Relaxed surfaces of FeMoO4 (P-1)

Miller indices refer to the conventional cell with roughly a = 4.7 Å, b = 5.7 Å, c = 4.9 Å, alpha = 90.7°, beta = 90.3°, gamma = 87.7°. A slab's termination, or an adsorbate's site, needn't be the most stable one. Unless it was free, the lattice is the bulk crystal's, which may come from another functional.

A (1-10) slab with O2H added as an adsorbate (12 Fe, 1 H, 12 Mo and 50 O atoms, net moment 1 μB), relaxed in r2SCAN+U with the first 24 atoms held:
75
Lattice="9.049 0 0 3.7538 8.397 0 0 0 24.4289" pbc="T T F"
O 9.836 7.757 5.089
O 2.111 2.163 5.619
O 4.214 4.47 5.596
O 7.723 6.003 5.835
Fe 5.985 5.223 6.226
Mo 2.901 3.57 6.399
Mo 8.83 7.312 6.372
Fe 0.804 1.159 6.68
O 10.598 4.613 6.733
O 4.047 0.301 6.803
O 6.458 3.373 6.896
O 3.89 7.73 6.939
O 9.849 7.008 7.889
O 8.589 2.138 8.025
O 3.535 2.95 7.953
O 5.831 6.27 8.009
Mo 6.834 2.845 8.508
Fe 3.723 0.94 8.63
Mo 4.126 7.062 8.576
O 1.609 0.75 8.663
O 5.918 1.346 8.725
O 8.031 4.807 8.724
Fe 10.063 5.129 8.668
O 3.181 5.572 8.689
O 5.792 4.01 9.518
O 10.522 3.334 9.645
O 7.81 7.445 9.59
O 12.185 8.24 9.57
Mo 6.941 5.922 9.712
Mo 9.592 1.841 9.799
Fe 10.083 7.97 9.762
Fe 3.725 3.807 9.858
O 7.926 2.549 10.35
O 5.213 6.719 10.288
O 3.752 1.779 10.529
O 10.261 6.03 10.54
O 0.977 1.128 11.395
O 7.337 5.365 11.395
O 5.857 0.411 11.567
O 3.331 4.638 11.606
Mo 4.188 1.078 12.136
Fe 4.767 7.51 12.055
Fe 7.496 3.387 12.224
Mo 10.658 5.439 12.19
O 5.376 3.116 12.332
O 9.78 3.922 12.27
O 7.045 7.957 12.315
O 11.748 7.338 12.401
O 9.478 6.547 13.144
O 7.86 1.589 13.178
Fe 0.998 2.041 13.235
O 3.14 2.199 13.246
O 5.384 5.783 13.218
Mo 4.408 4.3 13.33
Fe 7.564 6.105 13.343
Mo 6.942 0.103 13.432
O 5.199 0.824 13.908
O 2.712 5.09 13.887
O 1.152 0.022 13.95
O 7.811 4.382 14.002
O 9.731 2.676 14.985
O 4.663 3.625 14.956
O 6.98 6.84 15.048
O 11.13 7.97 15.019
Fe 3.831 1.882 15.249
Mo 5.568 7.802 15.476
Fe 11.519 6.067 15.748
Mo 8.877 4.055 15.775
O 9.597 5.703 15.773
O 2.569 0.794 16.299
O 4.317 6.843 16.294
O 7.551 3.731 16.781
O 2.411 4.056 16.885
O 10.111 3.741 17.349
H 2.889 4.031 17.726

A (1-10) slab with O2H added as an adsorbate (12 Fe, 1 H, 12 Mo and 50 O atoms, net moment 1 μB), relaxed in r2SCAN+U with the first 24 atoms held:
75
Lattice="9.049 0 0 3.7538 8.397 0 0 0 24.4289" pbc="T T F"
O 9.836 7.757 5.089
O 2.111 2.163 5.619
O 4.214 4.47 5.596
O 7.723 6.003 5.835
Fe 5.985 5.223 6.226
Mo 2.901 3.57 6.399
Mo 8.83 7.312 6.372
Fe 0.804 1.159 6.68
O 10.598 4.613 6.733
O 4.047 0.301 6.803
O 6.458 3.373 6.896
O 3.89 7.73 6.939
O 9.849 7.008 7.889
O 8.589 2.138 8.025
O 3.535 2.95 7.953
O 5.831 6.27 8.009
Mo 6.834 2.845 8.508
Fe 3.723 0.94 8.63
Mo 4.126 7.062 8.576
O 1.609 0.75 8.663
O 5.918 1.346 8.725
O 8.031 4.807 8.724
Fe 10.063 5.129 8.668
O 3.181 5.572 8.689
O 5.787 4.006 9.51
O 10.524 3.333 9.645
O 7.82 7.457 9.596
O 12.189 8.243 9.576
Mo 6.947 5.928 9.712
Fe 10.083 7.954 9.744
Mo 9.59 1.845 9.8
Fe 3.726 3.823 9.866
O 5.215 6.725 10.288
O 7.933 2.55 10.356
O 3.772 1.798 10.54
O 10.242 6.017 10.566
O 0.995 1.156 11.414
O 7.349 5.33 11.355
O 5.888 0.418 11.555
O 3.315 4.645 11.623
Mo 4.236 1.087 12.129
Fe 4.79 7.524 12.051
Mo 10.631 5.432 12.22
O 5.358 3.118 12.349
Fe 7.515 3.417 12.261
O 9.791 3.851 12.322
O 7.073 7.988 12.292
O 11.786 7.339 12.393
O 7.956 1.586 13.152
O 5.334 5.812 13.233
O 9.569 6.578 13.163
Fe 1.063 2.05 13.265
O 3.081 2.175 13.273
Mo 4.395 4.323 13.34
Fe 7.517 6.138 13.317
Mo 6.989 0.108 13.417
O 1.193 0.093 13.922
O 5.246 0.858 13.89
O 2.689 5.09 13.906
O 7.813 4.338 14.075
O 9.77 2.694 14.924
O 4.663 3.64 14.961
O 11.15 7.987 15.009
O 6.915 6.827 15.152
Fe 3.844 1.899 15.27
Mo 5.555 7.834 15.503
Mo 8.831 4.1 15.729
O 9.584 5.722 15.827
Fe 11.513 6.074 15.769
O 2.577 0.826 16.314
O 4.279 6.897 16.31
O 7.601 3.758 16.837
O 2.445 4.025 16.799
O 10.152 3.669 17.252
H 2.923 3.965 17.64

A (1-10) slab with O2H added as an adsorbate (12 Fe, 1 H, 12 Mo and 50 O atoms, net moment 1 μB), relaxed in r2SCAN+U with the first 24 atoms held:
75
Lattice="9.049 0 0 3.7538 8.397 0 0 0 24.4289" pbc="T T F"
O 9.836 7.757 5.089
O 2.111 2.163 5.619
O 4.214 4.47 5.596
O 7.723 6.003 5.835
Fe 5.985 5.223 6.226
Mo 2.901 3.57 6.399
Mo 8.83 7.312 6.372
Fe 0.804 1.159 6.68
O 10.598 4.613 6.733
O 4.047 0.301 6.803
O 6.458 3.373 6.896
O 3.89 7.73 6.939
O 9.849 7.008 7.889
O 8.589 2.138 8.025
O 3.535 2.95 7.953
O 5.831 6.27 8.009
Mo 6.834 2.845 8.508
Fe 3.723 0.94 8.63
Mo 4.126 7.062 8.576
O 1.609 0.75 8.663
O 5.918 1.346 8.725
O 8.031 4.807 8.724
Fe 10.063 5.129 8.668
O 3.181 5.572 8.689
O 5.788 4.005 9.501
O 12.081 8.229 9.537
O 7.87 7.454 9.578
O 10.542 3.349 9.651
Mo 6.949 5.945 9.706
Mo 9.595 1.872 9.794
Fe 10.1 7.986 9.766
Fe 3.731 3.795 9.89
O 7.929 2.574 10.33
O 5.211 6.766 10.272
O 3.815 1.773 10.492
O 10.255 6.143 10.481
O 5.904 0.412 11.415
O 0.967 1.128 11.366
O 7.308 5.372 11.353
O 3.3 4.666 11.609
Fe 4.805 7.529 12.094
Mo 4.147 1.126 12.181
Fe 7.475 3.483 12.234
O 9.694 3.975 12.198
Mo 10.592 5.488 12.202
O 11.789 7.38 12.311
O 7.004 7.996 12.29
O 5.378 3.173 12.376
O 7.902 1.675 13.111
O 3.053 2.268 13.087
O 9.501 6.615 13.089
Fe 0.944 2.087 13.209
Mo 6.985 0.164 13.291
Mo 4.311 4.297 13.325
O 5.265 5.791 13.32
Fe 7.438 6.227 13.379
O 5.251 0.841 13.71
O 2.563 5.169 13.854
O 1.132 0.095 13.965
O 7.801 4.4 14.082
O 11.104 8.04 14.9
O 9.956 2.906 14.959
O 4.308 3.621 14.968
O 6.904 6.944 15.231
Mo 5.457 7.853 15.545
Fe 2.773 2.598 15.719
Mo 8.801 4.206 15.707
Fe 11.426 6.208 15.718
O 9.502 5.833 15.874
O 4.192 6.835 16.288
O 2.223 0.87 16.485
O 7.611 3.78 16.826
O 2.391 4.259 17.008
O 10.076 3.811 17.369
H 2.807 4.313 17.88

A (1-10) slab with O2H added as an adsorbate (12 Fe, 1 H, 12 Mo and 50 O atoms, net moment 1 μB), relaxed in r2SCAN+U with the first 24 atoms held:
75
Lattice="9.049 0 0 3.7538 8.397 0 0 0 24.4289" pbc="T T F"
O 9.836 7.757 5.089
O 2.111 2.163 5.619
O 4.214 4.47 5.596
O 7.723 6.003 5.835
Fe 5.985 5.223 6.226
Mo 2.901 3.57 6.399
Mo 8.83 7.312 6.372
Fe 0.804 1.159 6.68
O 10.598 4.613 6.733
O 4.047 0.301 6.803
O 6.458 3.373 6.896
O 3.89 7.73 6.939
O 9.849 7.008 7.889
O 8.589 2.138 8.025
O 3.535 2.95 7.953
O 5.831 6.27 8.009
Mo 6.834 2.845 8.508
Fe 3.723 0.94 8.63
Mo 4.126 7.062 8.576
O 1.609 0.75 8.663
O 5.918 1.346 8.725
O 8.031 4.807 8.724
Fe 10.063 5.129 8.668
O 3.181 5.572 8.689
O 5.787 4.005 9.517
O 10.53 3.329 9.644
O 7.803 7.448 9.588
O 12.188 8.246 9.564
Mo 6.938 5.923 9.711
Fe 10.079 7.961 9.749
Mo 9.591 1.845 9.787
Fe 3.729 3.812 9.883
O 5.206 6.719 10.289
O 7.933 2.556 10.351
O 3.806 1.791 10.545
O 10.231 6.014 10.546
O 0.989 1.137 11.396
O 7.314 5.35 11.383
O 5.89 0.414 11.512
O 3.299 4.637 11.647
Fe 4.776 7.504 12.055
Mo 4.206 1.094 12.176
Fe 7.491 3.434 12.224
Mo 10.589 5.44 12.213
O 9.739 3.85 12.288
O 11.76 7.337 12.34
O 7.037 7.996 12.287
O 5.367 3.143 12.411
O 7.994 1.636 13.142
O 9.521 6.567 13.144
Fe 0.992 2.063 13.199
O 3.022 2.195 13.219
Mo 6.983 0.149 13.341
O 5.283 5.807 13.328
Fe 7.469 6.179 13.335
Mo 4.337 4.306 13.363
O 5.289 0.842 13.796
O 1.15 0.126 13.919
O 2.595 5.113 13.901
O 7.823 4.328 14.115
O 9.956 2.816 14.921
O 11.128 7.987 14.932
O 4.389 3.631 15
O 6.951 6.919 15.167
Mo 5.494 7.814 15.484
Fe 2.837 2.512 15.573
Mo 8.802 4.148 15.727
Fe 11.449 6.142 15.727
O 9.524 5.761 15.913
O 4.244 6.795 16.234
O 2.258 0.813 16.433
O 7.601 3.752 16.843
O 2.403 4.097 16.971
O 10.085 3.68 17.338
H 2.83 4.112 17.84

A (1-10) slab (12 Fe, 12 Mo and 48 O atoms), relaxed in r2SCAN+U with the first 24 atoms held:
72
Lattice="9.049 0 0 3.7538 8.397 0 0 0 24.4289" pbc="T T F"
O 9.836 7.757 5.089
O 2.111 2.163 5.619
O 4.214 4.47 5.596
O 7.723 6.003 5.835
Fe 5.985 5.223 6.226
Mo 2.901 3.57 6.399
Mo 8.83 7.312 6.372
Fe 0.804 1.159 6.68
O 10.598 4.613 6.733
O 4.047 0.301 6.803
O 6.458 3.373 6.896
O 3.89 7.73 6.939
O 9.849 7.008 7.889
O 8.589 2.138 8.025
O 3.535 2.95 7.953
O 5.831 6.27 8.009
Mo 6.834 2.845 8.508
Fe 3.723 0.94 8.63
Mo 4.126 7.062 8.576
O 1.609 0.75 8.663
O 5.918 1.346 8.725
O 8.031 4.807 8.724
Fe 10.063 5.129 8.668
O 3.181 5.572 8.689
O 5.787 4.006 9.52
O 7.802 7.447 9.589
O 12.184 8.242 9.56
O 10.527 3.334 9.654
Mo 6.936 5.923 9.707
Mo 9.596 1.841 9.786
Fe 10.082 7.967 9.756
Fe 3.723 3.817 9.88
O 7.924 2.549 10.342
O 5.204 6.718 10.291
O 3.805 1.807 10.541
O 10.239 6.032 10.552
O 0.969 1.115 11.379
O 7.31 5.346 11.387
O 5.891 0.41 11.538
O 3.308 4.621 11.658
Fe 4.765 7.509 12.065
Mo 4.215 1.092 12.16
Fe 7.481 3.397 12.162
Mo 10.591 5.443 12.216
O 9.711 3.905 12.29
O 7.019 8.012 12.263
O 5.398 3.134 12.418
O 11.763 7.35 12.391
O 7.915 1.639 13.207
Fe 0.989 2.01 13.192
O 3.118 2.214 13.248
O 9.52 6.545 13.199
O 5.291 5.785 13.31
Fe 7.469 6.207 13.288
Mo 6.963 0.138 13.404
Mo 4.351 4.288 13.357
O 5.256 0.807 13.832
O 2.611 5.093 13.905
O 1.201 0.033 13.988
O 7.789 4.324 14.131
O 4.408 3.662 15.04
O 11.12 7.974 15.003
O 10.092 2.742 15.07
O 7.026 6.814 15.169
Fe 3.074 2.275 15.365
Mo 5.585 7.747 15.515
Mo 8.863 4.002 15.571
Fe 11.571 6.14 15.663
O 9.84 5.366 16.166
O 4.315 6.764 16.282
O 2.414 0.755 16.434
O 7.929 3.407 16.841
